Relaxed surfaces of CdMg2S3 (I4/mmm)

Miller indices refer to the conventional cell with roughly a = 3.7 Å, c = 15.9 Å. A slab's termination, or an adsorbate's site, needn't be the most stable one. Unless it was free, the lattice is the bulk crystal's, which may come from another functional.

A (001) slab (2 Cd, 4 Mg and 6 S atoms), relaxed in r2SCAN with the first 4 atoms held:
12
Lattice="3.7492 0 0 0 3.7492 0 0 0 27.6368" pbc="T T F"
Cd 0 0 12.485
S 1.875 1.875 12.485
S 0 0 15.193
Mg 1.875 1.875 15.151
S 1.875 1.875 7.138
Mg 0 0 7.31
Mg 1.875 1.875 9.748
S 0 0 9.793
S 1.875 1.875 17.725
Mg 0 0 17.813
Cd 1.875 1.875 20.364
S 0 0 20.475

A (110) slab (5 Cd, 10 Mg and 15 S atoms), relaxed in r2SCAN:
30
Lattice="5.3021 0 0 -2.6511 7.9615 0 0 0 24.9842" pbc="T T F"
S 2.651 0 7.011
Cd 0 0 7.176
S -0.001 2.705 7.21
S 2.652 5.257 7.21
Mg 2.651 2.666 7.392
Mg 0 5.295 7.392
Cd 2.651 0 9.74
S 0 0 9.827
Mg 0 2.647 9.833
Mg 2.651 5.314 9.833
S 2.651 2.701 9.893
S 0 5.26 9.893
Cd 0 0 12.492
S 2.651 0 12.492
Mg 2.651 2.645 12.492
S 0 2.708 12.492
Mg 0 5.317 12.492
S 2.651 5.253 12.492
S 2.651 2.701 15.091
S 0 5.26 15.091
S 0 0 15.157
Cd 2.651 0 15.244
Mg 0 2.647 15.151
Mg 2.651 5.314 15.151
Mg 2.651 2.666 17.592
Mg 0 5.295 17.592
Cd 0 0 17.809
S -0.001 2.705 17.775
S 2.652 5.257 17.775
S 2.651 0 17.973

A (112) slab (10 Cd, 20 Mg and 30 S atoms), relaxed in r2SCAN:
60
Lattice="5.3021 0 0 0 16.7825 0 0 0 26.9564" pbc="T T F"
S 0 7.978 6.974
Cd 2.651 7.939 7.189
S 2.651 1.793 8.037
S 2.651 10.285 8.162
Mg 0 1.903 8.325
Mg 0 10.138 8.256
S 0 12.563 8.934
S 0 4.201 8.957
Mg 2.651 4.049 9.068
Mg 2.651 12.596 9.152
Cd 0 6.805 9.373
S 2.651 6.659 9.474
S 2.651 15.081 9.596
Cd 0 15.027 9.766
Mg 2.651 0.809 10.388
S 0 0.8 10.527
S 0 9.263 10.62
Mg 2.651 9.284 10.562
S 2.651 3.278 11.443
Mg 0 3.424 11.434
Mg 0 11.762 11.426
S 2.651 11.693 11.484
Cd 2.651 5.912 12.13
S 0 5.908 12.158
Cd 2.651 14.317 12.214
S 0 14.266 12.283
Mg 0 8.379 13.026
S 2.651 8.438 13.029
Mg 0 0.016 13.064
S 2.651 0.071 13.067
S 0 2.457 13.89
Mg 2.651 2.512 13.893
S 0 10.873 13.927
Mg 2.651 10.932 13.931
Cd 0 4.994 14.742
S 2.651 5.044 14.673
Cd 0 13.399 14.827
S 2.651 13.403 14.798
Mg 2.651 7.549 15.531
S 0 7.618 15.473
Mg 2.651 15.887 15.522
S 0 16.033 15.514
S 2.651 10.048 16.337
S 2.651 1.729 16.43
Mg 0 10.027 16.394
Mg 0 1.719 16.568
Cd 2.651 4.283 17.191
S 0 4.23 17.36
S 0 12.652 17.482
Cd 2.651 12.506 17.584
Mg 0 6.715 17.805
Mg 0 15.262 17.888
S 2.651 6.748 18.023
S 2.651 15.11 18
Mg 2.651 0.626 18.632
Mg 2.651 9.172 18.7
S 0 9.026 18.794
S 0 0.735 18.919
Cd 0 11.372 19.767
S 2.651 11.333 19.982
